Relaxed structures: P4/mbm V3B2(100) on C2/c SrGa4O7(100)

3 cells of V3B2(100) on 1 of SrGa4O7(100), with [010] along [001]; the film is strained by +2.3% and +0.1% in the plane and −0.3% along its normal. The learned potential PET-MAD placed the film on the substrate, for up to three pairs of terminations. DFT then relaxed up to 6 Å on each side of the interface, with the rest of the substrate held and the rest of the film rigid, and the same atoms of each slab alone.

The interface (24 B, 24 Ga, 42 O, 6 Sr and 36 V atoms), relaxed in r2SCAN+rVV10:
132
Lattice="5.7054 0 0 0 9.2136 0 0 0 43.2" pbc="T T F"
O 1.143 0.015 6.82
O 3.999 9.194 6.816
Sr 2.345 2.214 7.15
Sr 5.206 6.998 7.15
Ga 5.364 0.55 7.921
Ga 2.516 8.66 7.913
O 0.07 2.299 8.105
O 3.418 4.145 8.076
O 0.568 5.059 8.071
O 2.922 6.909 8.097
Ga 5.085 3.833 8.773
Ga 2.232 5.376 8.772
O 3.035 0.829 9.057
O 0.172 8.378 9.062
O 4.872 4.059 10.603
O 2.019 5.159 10.602
Ga 3.149 0.813 10.886
Ga 0.296 8.399 10.888
Ga 3.211 4.026 11.532
Ga 0.359 5.19 11.533
O 4.816 0.436 11.568
O 2.521 2.38 11.584
O 5.373 6.834 11.59
O 1.963 8.777 11.568
Sr 0.634 1.728 13.075
O 0.634 4.276 13.075
O 3.487 4.937 13.075
Sr 3.487 7.485 13.075
O 2.158 0.436 14.581
O 4.531 2.369 14.638
Ga 3.885 4.05 14.621
Ga 1.033 5.164 14.621
O 1.678 6.844 14.638
O 5.011 8.777 14.581
Ga 3.818 0.814 15.255
Ga 0.966 8.399 15.255
O 2.22 4.017 15.516
O 5.073 5.197 15.516
O 3.724 0.59 17.111
O 0.871 8.624 17.111
Ga 2.125 3.793 17.373
Ga 4.978 5.421 17.373
Ga 2.058 0.557 18.006
O 1.413 2.237 17.99
O 3.785 4.17 18.046
O 0.933 5.043 18.046
O 4.265 6.976 17.99
Ga 4.911 8.657 18.006
O 5.309 0.331 19.553
Sr 5.309 2.879 19.553
Sr 2.457 6.335 19.553
O 2.457 8.883 19.553
Ga 2.924 0.614 21.017
O 3.482 2.312 21.006
O 1.047 4.261 21.065
Ga 0.067 8.688 21.109
O 3.941 5.097 21.152
O 0.661 7 21.232
Ga 2.699 3.826 21.671
O 1.244 0.752 21.847
Ga 5.593 5.468 21.89
O 4.055 8.657 21.965
O 2.623 3.672 23.52
Ga 1.317 1.093 23.669
O 5.414 5.208 23.75
Ga 4.06 8.674 23.806
O 0.083 2.44 24.107
O 0.213 8.87 24.097
O 2.977 0.793 24.364
Ga 4.264 3.838 24.405
O 4.299 7.28 25.129
Ga 1.684 4.002 25.197
V 5.399 5.751 25.758
V 5.477 2.225 25.94
V 5.663 8.571 25.921
B 1.836 5.549 26.623
B 1.871 2.436 26.705
B 1.883 8.553 26.776
V 3.526 0.88 26.893
V 3.632 3.959 26.936
V 3.509 7.069 26.908
V 0.661 3.964 27.749
V 0.694 0.887 27.775
V 0.691 7.018 27.767
B 4.742 5.527 28.047
B 4.747 2.397 28.098
B 4.743 8.574 28.082
V 2.565 2.429 28.745
V 2.545 5.477 28.733
V 2.564 8.581 28.792
B 0.318 2.434 29.386
B 0.305 5.492 29.375
B 0.308 8.564 29.403
V 4.378 0.888 29.771
V 4.374 3.963 29.757
V 4.369 7.031 29.768
V 1.516 0.89 30.579
V 1.513 3.962 30.564
V 1.514 7.03 30.574
B 3.162 2.426 30.947
B 3.159 5.497 30.942
B 3.164 8.568 30.959
V 5.374 2.424 31.586
V 5.374 5.495 31.586
V 5.374 8.567 31.586
B 1.885 2.427 32.202
B 1.885 5.498 32.202
B 1.885 8.569 32.202
V 3.549 0.89 32.587
V 3.549 3.962 32.587
V 3.549 7.033 32.587
V 0.669 0.89 33.384
V 0.669 3.961 33.384
V 0.669 7.032 33.384
B 4.741 2.426 33.831
B 4.741 5.497 33.831
B 4.741 8.569 33.831
V 2.524 2.424 34.36
V 2.524 5.495 34.36
V 2.524 8.566 34.36
B 0.353 2.424 35.059
B 0.353 5.495 35.059
B 0.353 8.566 35.059
V 4.397 0.89 35.464
V 4.397 3.961 35.464
V 4.397 7.033 35.464
V 1.641 0.889 36.162
V 1.641 3.96 36.162
V 1.641 7.032 36.162
B 3.103 2.425 36.376
B 3.103 5.496 36.376
B 3.103 8.567 36.376

The strained slab of P4/mbm V3B2(100) alone (24 B and 36 V atoms), relaxed in r2SCAN+rVV10:
60
Lattice="5.7054 0 0 0 9.2136 0 0 0 24" pbc="T T F"
V 5.468 2.418 6.803
V 5.471 5.487 6.802
V 5.465 8.554 6.803
B 1.87 2.416 7.479
B 1.87 5.487 7.479
B 1.87 8.559 7.479
V 3.504 0.88 7.759
V 3.503 3.951 7.759
V 3.503 7.023 7.759
V 0.651 0.88 8.522
V 0.651 3.951 8.523
V 0.651 7.023 8.522
B 4.729 2.416 8.907
B 4.729 5.487 8.907
B 4.728 8.558 8.908
V 2.544 2.416 9.567
V 2.544 5.487 9.567
V 2.544 8.559 9.567
B 0.299 2.416 10.199
B 0.299 5.487 10.199
B 0.299 8.559 10.199
V 4.366 0.88 10.576
V 4.366 3.952 10.576
V 4.366 7.023 10.576
V 1.501 0.881 11.374
V 1.501 3.952 11.374
V 1.501 7.023 11.374
B 3.151 2.416 11.759
B 3.151 5.487 11.759
B 3.151 8.559 11.759
V 5.363 2.415 12.396
V 5.363 5.486 12.396
V 5.363 8.557 12.396
B 1.874 2.417 13.012
B 1.874 5.489 13.012
B 1.874 8.56 13.012
V 3.538 0.881 13.398
V 3.538 3.953 13.398
V 3.538 7.024 13.398
V 0.657 0.881 14.194
V 0.657 3.952 14.194
V 0.657 7.023 14.194
B 4.729 2.417 14.641
B 4.729 5.488 14.641
B 4.729 8.559 14.641
V 2.513 2.415 15.17
V 2.513 5.486 15.17
V 2.513 8.557 15.17
B 0.342 2.415 15.869
B 0.342 5.486 15.869
B 0.342 8.557 15.869
V 4.385 0.881 16.274
V 4.385 3.952 16.274
V 4.385 7.023 16.274
V 1.63 0.88 16.973
V 1.63 3.951 16.973
V 1.63 7.022 16.973
B 3.091 2.415 17.186
B 3.091 5.487 17.186
B 3.091 8.558 17.186

The interface (24 B, 24 Ga, 42 O, 6 Sr and 36 V atoms), relaxed in r2SCAN+rVV10:
132
Lattice="5.7054 0 0 0 9.2136 0 0 0 43.2" pbc="T T F"
O 1.143 0.015 6.815
O 3.999 9.194 6.811
Sr 2.345 2.214 7.145
Sr 5.206 6.998 7.145
Ga 5.364 0.55 7.916
Ga 2.516 8.66 7.908
O 0.07 2.299 8.1
O 3.418 4.145 8.071
O 0.568 5.059 8.066
O 2.922 6.909 8.091
Ga 5.085 3.833 8.768
Ga 2.232 5.376 8.767
O 3.035 0.829 9.052
O 0.172 8.378 9.057
O 4.872 4.059 10.598
O 2.019 5.159 10.597
Ga 3.149 0.813 10.88
Ga 0.296 8.399 10.883
Ga 3.211 4.026 11.527
Ga 0.359 5.19 11.528
O 4.816 0.436 11.563
O 2.521 2.38 11.579
O 5.373 6.834 11.585
O 1.963 8.777 11.563
Sr 0.634 1.728 13.069
O 0.634 4.276 13.069
O 3.487 4.937 13.069
Sr 3.487 7.485 13.069
O 2.158 0.436 14.576
O 4.531 2.369 14.633
Ga 3.885 4.05 14.616
Ga 1.033 5.164 14.616
O 1.678 6.844 14.633
O 5.011 8.777 14.576
Ga 3.818 0.814 15.249
Ga 0.966 8.399 15.249
O 2.22 4.017 15.511
O 5.073 5.197 15.511
O 3.724 0.59 17.106
O 0.871 8.624 17.106
Ga 2.125 3.793 17.367
Ga 4.978 5.421 17.367
Ga 2.058 0.557 18.001
O 1.413 2.237 17.985
O 3.785 4.17 18.041
O 0.933 5.043 18.041
O 4.265 6.976 17.985
Ga 4.911 8.657 18.001
O 5.309 0.331 19.547
Sr 5.309 2.879 19.547
Sr 2.457 6.335 19.547
O 2.457 8.883 19.547
O 3.974 4.95 20.941
O 1.17 4.169 20.981
O 0.644 6.981 21.009
Ga 2.878 0.509 21.135
Ga 0.003 8.652 21.068
O 3.507 2.195 21.185
Ga 5.624 5.411 21.52
Ga 2.783 3.766 21.748
O 1.165 0.582 22.012
O 4.093 8.562 22.005
O 5.502 5.258 23.35
O 2.659 4.124 23.596
Ga 1.149 0.645 23.862
Ga 4.081 8.281 23.896
O 2.942 0.447 24.216
O 3.076 6.756 24.185
Ga 1.202 5.097 24.512
Ga 4.046 5.115 24.485
O 0.088 8.536 24.568
O 1.268 1.963 25.236
V 2.681 0.664 26.13
V 2.587 6.735 26.137
V 2.406 3.483 26.168
B 4.043 5.071 26.536
B 4.006 2.128 26.653
B 3.964 8.256 26.659
V 0.5 8.207 26.757
V 0.531 2.118 27.007
V 0.597 5.179 26.965
B 2.75 5.142 27.701
B 2.647 8.253 27.73
B 2.721 2.114 27.812
V 4.427 0.568 28.104
V 4.415 3.628 28.116
V 4.434 6.704 28.069
V 1.521 0.565 28.864
V 1.536 3.643 28.886
V 1.537 6.693 28.862
B 5.622 5.169 29.249
B 5.634 8.234 29.221
B 5.627 2.101 29.265
V 3.396 2.092 29.928
V 3.393 5.175 29.9
V 3.401 8.235 29.9
B 1.182 2.096 30.519
B 1.18 5.176 30.515
B 1.177 8.234 30.5
V 5.238 0.556 30.895
V 5.234 3.636 30.896
V 5.232 6.705 30.881
V 2.386 0.561 31.723
V 2.386 3.633 31.723
V 2.386 6.704 31.723
B 4.026 2.098 32.099
B 4.026 5.169 32.099
B 4.026 8.24 32.099
V 0.538 2.096 32.705
V 0.538 5.168 32.705
V 0.538 8.239 32.705
B 2.761 2.098 33.381
B 2.761 5.169 33.381
B 2.761 8.241 33.381
V 4.384 0.562 33.737
V 4.384 3.633 33.737
V 4.384 6.704 33.737
V 1.549 0.563 34.524
V 1.549 3.634 34.524
V 1.549 6.705 34.524
B 5.543 2.098 34.882
B 5.543 5.169 34.882
B 5.543 8.24 34.882
V 3.363 2.092 35.673
V 3.363 5.164 35.673
V 3.363 8.235 35.673
B 1.098 2.097 36.053
B 1.098 5.168 36.053
B 1.098 8.239 36.053
V 5.368 0.56 36.408
V 5.368 3.631 36.408
V 5.368 6.702 36.408

The strained slab of P4/mbm V3B2(100) alone (24 B and 36 V atoms), relaxed in r2SCAN+rVV10:
60
Lattice="5.7054 0 0 0 9.2136 0 0 0 24" pbc="T T F"
V 2.498 0.563 6.891
V 2.498 3.634 6.891
V 2.498 6.705 6.891
B 3.939 2.098 7.245
B 3.939 5.17 7.245
B 3.939 8.241 7.245
V 0.528 2.098 7.634
V 0.528 5.17 7.634
V 0.528 8.241 7.634
B 2.689 2.098 8.437
B 2.689 5.17 8.437
B 2.689 8.241 8.437
V 4.429 0.563 8.767
V 4.429 3.634 8.767
V 4.429 6.705 8.767
V 1.542 0.563 9.57
V 1.542 3.634 9.57
V 1.542 6.705 9.57
B 5.637 2.098 9.927
B 5.637 5.17 9.927
B 5.637 8.241 9.927
V 3.407 2.098 10.585
V 3.407 5.17 10.585
V 3.407 8.241 10.585
B 1.186 2.098 11.201
B 1.186 5.17 11.201
B 1.186 8.241 11.201
V 5.238 0.563 11.578
V 5.238 3.634 11.578
V 5.238 6.705 11.578
V 2.393 0.563 12.412
V 2.393 3.634 12.412
V 2.393 6.705 12.412
B 4.033 2.099 12.787
B 4.033 5.17 12.787
B 4.033 8.241 12.787
V 0.545 2.098 13.393
V 0.545 5.169 13.393
V 0.545 8.24 13.393
B 2.768 2.099 14.069
B 2.768 5.171 14.069
B 2.768 8.242 14.069
V 4.391 0.563 14.426
V 4.391 3.634 14.426
V 4.391 6.706 14.426
V 1.556 0.564 15.212
V 1.556 3.635 15.212
V 1.556 6.707 15.212
B 5.55 2.099 15.57
B 5.55 5.17 15.57
B 5.55 8.241 15.57
V 3.37 2.094 16.361
V 3.37 5.165 16.361
V 3.37 8.236 16.361
B 1.105 2.098 16.741
B 1.105 5.17 16.741
B 1.105 8.241 16.741
V 5.375 0.561 17.096
V 5.375 3.632 17.096
V 5.375 6.704 17.096

The interface (24 B, 24 Ga, 42 O, 6 Sr and 36 V atoms), relaxed in r2SCAN+rVV10:
132
Lattice="5.7054 0 0 0 9.2136 0 0 0 43.2" pbc="T T F"
O 1.143 0.015 6.726
O 3.999 9.194 6.721
Sr 2.345 2.214 7.056
Sr 5.206 6.998 7.055
Ga 5.364 0.55 7.826
Ga 2.516 8.66 7.819
O 0.07 2.299 8.01
O 3.418 4.145 7.981
O 0.568 5.059 7.976
O 2.922 6.909 8.002
Ga 5.085 3.833 8.679
Ga 2.232 5.376 8.678
O 3.035 0.829 8.963
O 0.172 8.378 8.967
O 4.872 4.059 10.508
O 2.019 5.159 10.508
Ga 3.149 0.813 10.791
Ga 0.296 8.399 10.793
Ga 3.211 4.026 11.437
Ga 0.359 5.19 11.438
O 4.816 0.436 11.473
O 2.521 2.38 11.489
O 5.373 6.834 11.496
O 1.963 8.777 11.473
Sr 0.634 1.728 12.98
O 0.634 4.276 12.98
O 3.487 4.937 12.98
Sr 3.487 7.485 12.98
O 2.158 0.436 14.487
O 4.531 2.369 14.543
Ga 3.885 4.05 14.527
Ga 1.033 5.164 14.527
O 1.678 6.844 14.543
O 5.011 8.777 14.487
Ga 3.818 0.814 15.16
Ga 0.966 8.399 15.16
O 2.22 4.017 15.421
O 5.073 5.197 15.421
O 3.724 0.59 17.017
O 0.871 8.624 17.017
Ga 2.125 3.793 17.278
Ga 4.978 5.421 17.278
Ga 2.058 0.557 17.912
O 1.413 2.237 17.895
O 4.265 6.976 17.895
Ga 4.911 8.657 17.912
O 3.785 4.17 17.951
O 0.933 5.043 17.951
O 5.309 0.331 19.458
Sr 5.309 2.879 19.458
Sr 2.457 6.335 19.458
O 2.457 8.883 19.458
O 1.214 4.25 20.689
O 4.056 5.003 20.818
Ga 2.862 0.547 21.006
O 3.516 2.207 21.008
Ga 0.056 8.673 21.007
O 0.682 6.995 21.094
Ga 2.791 3.809 21.47
Ga 5.703 5.36 21.54
O 4.075 8.618 21.907
O 1.253 0.555 22.032
O 2.56 4.11 23.255
O 5.581 4.762 23.269
Ga 4.095 8.307 23.708
Ga 1.214 0.804 23.906
Ga 4.026 4.593 24.22
O 0.053 8.665 24.419
O 2.978 0.4 24.509
O 3.69 6.678 24.513
Ga 1.232 4.283 24.694
O 0.789 2.333 24.798
B 3.49 0.737 25.877
B 3.557 6.878 25.943
B 3.539 3.833 26.066
V 5.157 2.338 26.291
V 5.159 5.315 26.443
V 5.272 8.452 26.356
V 2.225 2.29 27.038
V 2.177 5.31 27.041
V 2.262 8.411 27.103
B 0.624 0.74 27.485
B 0.595 3.785 27.514
B 0.628 6.903 27.492
V 4.121 0.744 27.996
V 4.134 6.899 28.032
V 4.131 3.809 28.105
B 1.927 0.748 28.679
B 1.921 3.799 28.68
B 1.926 6.883 28.68
V 0.278 2.266 29.108
V 0.277 5.354 29.117
V 0.284 8.426 29.12
V 3.125 2.275 29.88
V 3.119 5.348 29.874
V 3.123 8.425 29.88
B 4.76 0.741 30.261
B 4.771 3.81 30.287
B 4.761 6.889 30.265
V 1.29 0.741 30.901
V 1.293 3.81 30.902
V 1.292 6.885 30.904
B 3.499 0.742 31.53
B 3.499 3.813 31.53
B 3.499 6.884 31.53
V 5.15 2.276 31.905
V 5.15 5.348 31.905
V 5.15 8.419 31.905
V 2.294 2.276 32.712
V 2.294 5.348 32.712
V 2.294 8.419 32.712
B 0.66 0.741 33.1
B 0.66 3.812 33.1
B 0.66 6.883 33.1
V 4.132 0.739 33.718
V 4.132 3.81 33.718
V 4.132 6.881 33.718
B 1.956 0.74 34.399
B 1.956 3.811 34.399
B 1.956 6.882 34.399
V 0.327 2.275 34.767
V 0.327 5.346 34.767
V 0.327 8.417 34.767
V 3.172 2.274 35.506
V 3.172 5.345 35.506
V 3.172 8.416 35.506
B 4.773 0.739 35.802
B 4.773 3.811 35.802
B 4.773 6.882 35.802
V 1.104 0.736 36.477
V 1.104 3.807 36.477
V 1.104 6.878 36.477

The strained slab of P4/mbm V3B2(100) alone (24 B and 36 V atoms), relaxed in r2SCAN+rVV10:
60
Lattice="5.7054 0 0 0 9.2136 0 0 0 24" pbc="T T F"
B 3.548 0.637 6.786
B 3.548 3.708 6.786
B 3.548 6.779 6.786
V 5.025 2.172 7.039
V 5.025 5.244 7.039
V 5.025 8.315 7.039
V 2.279 2.172 7.725
V 2.279 5.244 7.725
V 2.279 8.315 7.725
B 0.614 0.637 8.124
B 0.614 3.708 8.124
B 0.614 6.779 8.124
V 4.149 0.637 8.82
V 4.149 3.708 8.82
V 4.149 6.779 8.82
B 1.919 0.637 9.351
B 1.919 3.708 9.351
B 1.919 6.779 9.351
V 0.289 2.172 9.796
V 0.289 5.244 9.796
V 0.289 8.315 9.796
V 3.107 2.172 10.586
V 3.107 5.244 10.586
V 3.107 8.315 10.586
B 4.775 0.637 10.993
B 4.775 3.708 10.993
B 4.775 6.779 10.993
V 1.294 0.637 11.604
V 1.294 3.708 11.604
V 1.294 6.779 11.604
B 3.497 0.637 12.239
B 3.497 3.708 12.239
B 3.497 6.78 12.239
V 5.149 2.172 12.614
V 5.149 5.243 12.614
V 5.149 8.315 12.614
V 2.293 2.172 13.422
V 2.293 5.243 13.422
V 2.293 8.315 13.422
B 0.659 0.637 13.81
B 0.659 3.708 13.81
B 0.659 6.779 13.81
V 4.13 0.634 14.428
V 4.13 3.705 14.428
V 4.13 6.777 14.428
B 1.955 0.636 15.108
B 1.955 3.707 15.108
B 1.955 6.778 15.108
V 0.326 2.17 15.476
V 0.326 5.242 15.476
V 0.326 8.313 15.476
V 3.171 2.17 16.216
V 3.171 5.241 16.216
V 3.171 8.312 16.216
B 4.772 0.635 16.511
B 4.772 3.706 16.511
B 4.772 6.778 16.511
V 1.103 0.632 17.186
V 1.103 3.703 17.186
V 1.103 6.774 17.186
